Relaxed surfaces of InAlN2 (Pmc21)

Miller indices refer to the conventional cell with roughly a = 3.3 Å, b = 5.8 Å, c = 5.4 Å. A slab's termination, or an adsorbate's site, needn't be the most stable one. Unless it was free, the lattice is the bulk crystal's, which may come from another functional.

A (110) slab (8 Al, 8 In and 16 N atoms), relaxed in r2SCAN:
32
Lattice="5.3566 0 0 0 6.6308 0 0 0 23.9889" pbc="T T F"
N 1.846 2.666 7.272
In 0.112 5.747 7.318
N 2.155 5.688 7.305
Al 0.127 2.498 7.611
N 4.537 4 8.045
In 2.651 0.926 8.084
Al 2.644 4.097 8.095
N 4.813 0.916 8.279
N 2.182 4.033 10.029
In 0.009 4.135 10.108
Al 0.019 0.867 10.155
N 1.885 1.016 10.158
N 4.568 2.359 10.953
Al 2.682 2.475 11.003
In 2.666 5.881 11.022
N 4.849 5.946 11.12
N 2.17 2.414 12.869
In 5.344 2.479 12.966
Al 0.003 5.885 12.986
N 1.889 6.001 13.036
N 4.563 0.713 13.831
Al 2.697 0.862 13.834
In 2.687 4.225 13.881
N 4.86 4.327 13.96
N 2.135 0.813 15.71
In 5.329 0.804 15.904
Al 5.323 4.263 15.894
N 1.859 4.36 15.944
Al 2.805 5.862 16.378
In 2.79 2.613 16.671
N 4.833 2.672 16.684
N 4.524 5.694 16.717

A (120) slab (10 Al, 10 In and 20 N atoms), relaxed in r2SCAN:
40
Lattice="5.3566 0 0 0 8.7447 0 0 0 24.3989" pbc="T T F"
N 1.846 7.588 7.199
Al 0.119 7.265 7.456
N 4.834 5.577 7.636
In 2.779 5.806 7.629
N 2.141 1.723 8.231
In 0.084 1.786 8.263
N 4.546 8.608 8.336
Al 2.647 8.712 8.447
Al 5.355 4.955 9.331
N 1.879 5.093 9.436
In 2.665 3.132 9.687
N 4.833 3.17 9.77
N 2.183 7.998 10.262
In 5.352 8.07 10.352
N 4.566 6.111 10.625
Al 2.68 6.21 10.737
Al 0.005 2.521 11.514
N 1.875 2.629 11.628
In 2.658 0.661 11.839
N 4.845 0.713 11.921
N 2.167 5.554 12.478
In 5.336 5.606 12.56
N 4.553 3.637 12.771
Al 2.683 3.746 12.885
Al 0.002 0.056 13.662
N 1.888 0.156 13.774
In 2.674 6.941 14.047
N 4.862 7.013 14.137
N 2.155 3.097 14.629
In 5.344 3.135 14.712
N 4.557 1.174 14.962
Al 2.677 1.312 15.068
Al 5.326 6.3 15.951
In 2.762 4.481 16.136
N 1.867 6.403 16.063
N 4.819 4.544 16.168
In 0.101 0.461 16.77
N 2.156 0.69 16.763
Al 2.797 7.747 16.943
N 4.524 7.423 17.2

A (100) slab (8 Al, 8 In and 16 N atoms), relaxed in r2SCAN with the first 16 atoms held:
32
Lattice="5.3566 0 0 0 5.7562 0 0 0 25.8602" pbc="T T F"
In 2.681 1.015 10.461
N 4.854 1.085 10.461
In 0.003 4.741 10.461
N 2.176 4.672 10.461
Al 0.01 1.953 12.107
N 1.891 2.099 12.107
N 4.569 3.657 12.107
Al 2.689 3.803 12.107
In 2.681 1.015 13.753
N 4.854 1.085 13.753
In 0.003 4.741 13.753
N 2.176 4.672 13.753
Al 0.01 1.953 15.399
N 1.891 2.099 15.399
N 4.569 3.657 15.399
Al 2.689 3.803 15.399
In 2.748 0.932 7.245
N 4.813 1.06 7.228
N 2.135 4.697 7.228
In 0.07 4.824 7.245
Al 5.351 1.943 8.788
N 1.873 2.112 8.778
N 4.551 3.644 8.778
Al 2.673 3.813 8.788
N 4.825 1.091 17.031
N 2.147 4.665 17.031
In 2.643 0.989 17.127
In 5.322 4.767 17.127
Al 0.077 2.167 18.439
Al 2.755 3.589 18.439
N 1.828 2.089 18.746
N 4.506 3.667 18.746

A (130) slab (14 Al, 14 In and 28 N atoms), relaxed in r2SCAN:
56
Lattice="5.3566 0 0 0 11.4298 0 0 0 24.5975" pbc="T T F"
N 4.537 0.434 7.129
In 0.052 2.286 7.343
N 2.112 2.25 7.292
N 4.84 6.132 7.434
N 1.847 8.21 7.417
Al 2.806 0.604 7.533
In 2.787 6.374 7.466
Al 0.119 7.825 7.612
N 4.554 8.93 8.767
In 0.001 10.909 8.818
N 2.169 10.865 8.847
Al 2.67 9.033 8.863
In 2.661 3.376 9.011
Al 5.349 5.213 8.994
N 4.831 3.388 9.108
N 1.876 5.347 9.114
N 4.562 6.107 10.484
N 2.177 8.054 10.498
Al 2.679 6.19 10.608
In 5.345 8.089 10.61
In 2.677 0.516 10.691
N 4.857 0.516 10.718
Al 0.002 2.382 10.672
N 1.876 2.487 10.813
N 4.554 3.252 12.139
N 2.166 5.195 12.177
Al 2.677 3.334 12.282
In 5.341 5.228 12.261
In 2.662 9.101 12.337
Al 5.355 10.994 12.316
N 4.844 9.133 12.421
N 1.876 11.077 12.458
N 4.554 0.412 13.784
Al 2.68 0.517 13.925
N 2.179 2.382 13.88
In 5.355 2.383 13.906
In 2.667 6.24 13.988
Al 0.001 8.138 13.99
N 4.855 6.274 14.1
N 1.883 8.222 14.113
N 4.554 8.982 15.483
N 2.153 10.941 15.49
Al 2.67 9.116 15.603
In 5.339 10.953 15.587
Al 5.348 5.295 15.735
In 2.68 3.42 15.78
N 4.848 3.463 15.75
N 1.876 5.399 15.831
Al 2.797 6.503 16.986
Al 0.127 2.295 17.064
In 0.109 7.955 17.132
N 4.526 6.119 17.181
N 2.162 8.197 17.164
In 2.731 0.613 17.255
N 4.791 0.649 17.305
N 1.859 2.465 17.468

A (010) slab (8 Al, 8 In and 16 N atoms), relaxed in r2SCAN with the first 12 atoms held:
32
Lattice="3.2915 0 0 0 5.3566 0 0 0 35.3349" pbc="T T F"
Al 1.646 0.01 13.865
N 1.646 1.891 14.01
N 1.646 4.569 15.568
Al 1.646 2.689 15.714
N 0 2.176 16.583
In 0 0.003 16.652
In 0 2.681 18.682
N 0 4.854 18.752
Al 1.646 0.01 19.621
N 1.646 1.891 19.767
N 1.646 4.569 21.325
Al 1.646 2.689 21.47
N 0 4.907 7.232
In 0 2.863 7.36
Al 1.646 0.021 8.005
N 1.646 1.898 8.246
N 1.646 4.574 9.779
Al 1.646 2.705 9.983
N 0 2.181 10.813
In 0 5.352 10.869
In 0 2.687 12.924
N 0 4.863 12.995
N 0 2.185 22.34
In 0 0.009 22.411
In 0 2.673 24.466
N 0 4.859 24.522
Al 1.646 0.027 25.352
N 1.646 1.895 25.555
N 1.646 4.577 27.089
Al 1.646 2.699 27.329
In 0 0.185 27.975
N 0 2.229 28.103

A (110) slab (12 Al, 12 In and 24 N atoms), relaxed in r2SCAN with the first 16 atoms held:
48
Lattice="5.3566 0 0 0 6.6308 0 0 0 29.7035" pbc="T T F"
N 2.176 2.422 12.885
In 0.003 2.482 12.919
Al 0.01 5.876 12.964
N 1.891 6.002 13.036
N 4.569 0.724 13.81
Al 2.689 0.851 13.882
In 2.681 4.244 13.927
N 4.854 4.305 13.962
N 2.176 0.788 15.742
In 0.003 0.848 15.777
Al 0.01 4.242 15.821
N 1.891 4.368 15.894
N 4.569 5.721 16.667
Al 2.689 5.847 16.74
In 2.681 2.61 16.784
N 4.854 2.671 16.819
N 1.835 2.663 7.269
In 0.102 5.744 7.304
N 2.144 5.686 7.302
Al 0.116 2.493 7.602
N 4.526 3.997 8.034
In 2.639 0.924 8.086
Al 2.633 4.094 8.092
N 4.803 0.911 8.27
N 2.175 4.032 10.029
Al 0.012 0.863 10.143
In 0.002 4.136 10.09
N 1.876 1.017 10.158
N 4.558 2.358 10.934
Al 2.671 2.475 11.015
In 2.654 5.88 11.031
N 4.841 5.942 11.114
N 2.162 5.782 18.589
Al 5.35 2.617 18.689
In 5.332 5.843 18.673
N 1.88 2.734 18.77
N 4.555 4.075 19.545
In 2.68 0.957 19.614
Al 2.691 4.23 19.56
N 4.853 1.06 19.675
N 2.125 4.181 21.433
Al 5.311 0.998 21.611
In 5.318 4.169 21.617
N 1.848 1.095 21.67
Al 2.794 2.599 22.102
N 4.513 2.429 22.434
In 2.78 5.979 22.399
N 4.823 6.037 22.402
